Relaxed crystal structures

HfZrON2 (Ibca), relaxed in r2SCAN:
{"group": "Ibca", "cell": {"a": 10.117, "b": 10.061, "c": 10.095}, "sites": [["Hf", "8b", 0.25, 0.25, 0.25], ["Zr", "8c", 0.9687, 0, 0.25], ["Zr", "8d", 0.25, 0.9719, 0], ["Hf", "8e", 0, 0.25, 0.9575], ["O", "16f", 0.3966, 0.161, 0.3779], ["N", "16f", 0.3775, 0.3903, 0.1509], ["N", "16f", 0.1518, 0.383, 0.3887]]}

ZrTaONS2 (P21), relaxed in r2SCAN:
{"group": "P2_1", "cell": {"a": 5.659, "b": 5.623, "c": 5.646, "beta": 90}, "sites": [["Ta", "2a", 0.0666, 0.068, 0.8266], ["Zr", "2a", 0.4206, 0.9228, 0.3154], ["S", "2a", 0.3272, 0.3276, 0.0872], ["S", "2a", 0.1625, 0.6612, 0.5735], ["O", "2a", 0.6615, 0.6444, 0.389], ["N", "2a", 0.8565, 0.3371, 0.9212]]}

Zr3TaO3NS4 (P21), relaxed in r2SCAN:
{"group": "P2_1", "cell": {"a": 8.053, "b": 5.662, "c": 8.045, "beta": 90.11}, "sites": [["Ta", "2a", 0.9493, 0.068, 0.8805], ["Zr", "2a", 0.4436, 0.0658, 0.3741], ["Zr", "2a", 0.3683, 0.916, 0.9473], ["Zr", "2a", 0.8741, 0.9299, 0.4463], ["S", "2a", 0.2055, 0.3263, 0.8788], ["S", "2a", 0.7085, 0.3275, 0.3765], ["S", "2a", 0.3667, 0.6528, 0.2075], ["S", "2a", 0.8758, 0.6707, 0.7052], ["O", "2a", 0.5284, 0.6415, 0.8752], ["O", "2a", 0.0259, 0.6517, 0.364], ["O", "2a", 0.3757, 0.3372, 0.5355], ["N", "2a", 0.8885, 0.3388, 0.0277]]}

Zr3TiO4S4 (R3), relaxed in r2SCAN:
{"group": "R3", "cell": {"a": 7.95, "c": 9.872}, "sites": [["Ti", "3a", 0, 0, 0.075], ["Zr", "9b", 0.115, 0.7375, 0.3113], ["S", "3a", 0, 0, 0.3339], ["S", "9b", 0.2718, 0.0558, 0.8914], ["O", "3a", 0, 0, 0.6529], ["O", "9b", 0.7435, 0.96, 0.1163]]}

Zr3NbO3NS4 (P21), relaxed in r2SCAN:
{"group": "P2_1", "cell": {"a": 8.062, "b": 5.659, "c": 8.051, "beta": 90.11}, "sites": [["Nb", "2a", 0.9507, 0.068, 0.8805], ["Zr", "2a", 0.4439, 0.0677, 0.3741], ["Zr", "2a", 0.3689, 0.9186, 0.9473], ["Zr", "2a", 0.8743, 0.9309, 0.4468], ["S", "2a", 0.2062, 0.3287, 0.878], ["S", "2a", 0.7084, 0.3295, 0.3762], ["S", "2a", 0.3676, 0.6559, 0.2073], ["S", "2a", 0.8756, 0.6711, 0.7057], ["O", "2a", 0.5286, 0.6445, 0.8753], ["O", "2a", 0.0258, 0.6533, 0.3659], ["O", "2a", 0.3758, 0.3394, 0.5348], ["N", "2a", 0.8887, 0.3399, 0.0278]]}

Zr3TaO3NS4 (P21), relaxed in r2SCAN:
{"group": "P2_1", "cell": {"a": 5.689, "b": 5.663, "c": 11.389, "beta": 90.01}, "sites": [["Ta", "2a", 0.0677, 0.068, 0.915], ["Zr", "2a", 0.0722, 0.0672, 0.4091], ["Zr", "2a", 0.4237, 0.9253, 0.156], ["Zr", "2a", 0.4249, 0.9252, 0.6623], ["S", "2a", 0.3257, 0.3291, 0.0417], ["S", "2a", 0.3336, 0.3282, 0.543], ["S", "2a", 0.1663, 0.6577, 0.2857], ["S", "2a", 0.1636, 0.6708, 0.7917], ["O", "2a", 0.6633, 0.6483, 0.194], ["O", "2a", 0.6522, 0.6498, 0.7029], ["O", "2a", 0.8448, 0.3386, 0.4543], ["N", "2a", 0.8576, 0.3404, 0.9588]]}

Zr3TaO3NS4 (P21), relaxed in r2SCANh:
{"group": "P2_1", "cell": {"a": 11.37, "b": 5.655, "c": 5.673, "beta": 89.93}, "sites": [["Ta", "2a", 0.0328, 0.068, 0.8286], ["Zr", "2a", 0.5359, 0.0667, 0.819], ["Zr", "2a", 0.2082, 0.9213, 0.3168], ["Zr", "2a", 0.7161, 0.9244, 0.3192], ["S", "2a", 0.1625, 0.3268, 0.0866], ["S", "2a", 0.667, 0.3273, 0.0833], ["S", "2a", 0.0789, 0.663, 0.5741], ["S", "2a", 0.5864, 0.6598, 0.5814], ["O", "2a", 0.8334, 0.6464, 0.3891], ["O", "2a", 0.3243, 0.6465, 0.4039], ["O", "2a", 0.4213, 0.34, 0.9066], ["N", "2a", 0.9296, 0.3372, 0.9199]]}

Zr3TaO3NS4 (C2/m), relaxed in r2SCAN:
{"group": "C2/m", "cell": {"a": 12.396, "b": 7.178, "c": 9.428, "beta": 102.64}, "sites": [["Ta", "4i", 0.9469, 0, 0.1444], ["Zr", "4i", 0.4433, 0, 0.1577], ["Zr", "8j", 0.1927, 0.2474, 0.1603], ["N", "4i", 0.0939, 0, 0.0829], ["O", "4i", 0.5979, 0, 0.0789], ["O", "8j", 0.3486, 0.2577, 0.08], ["S", "4i", 0.3065, 0, 0.3236], ["S", "4i", 0.8116, 0, 0.3196], ["S", "8j", 0.0486, 0.2427, 0.3193]]}

Zr3TaO3NS4 (C2/m), relaxed in r2SCAN:
{"group": "C2/m", "cell": {"a": 10.148, "b": 10.166, "c": 6.309, "beta": 89.78}, "sites": [["Ta", "4i", 0.1179, 0, 0.1784], ["Zr", "4i", 0.6241, 0, 0.1979], ["Zr", "8j", 0.3769, 0.2512, 0.1978], ["N", "4g", 0, 0.1203, 0], ["O", "4g", 0, 0.3761, 0], ["O", "8j", 0.2479, 0.1219, 0.0038], ["S", "4i", 0.1229, 0, 0.6174], ["S", "4i", 0.6272, 0, 0.6271], ["S", "8j", 0.3747, 0.2516, 0.6311]]}
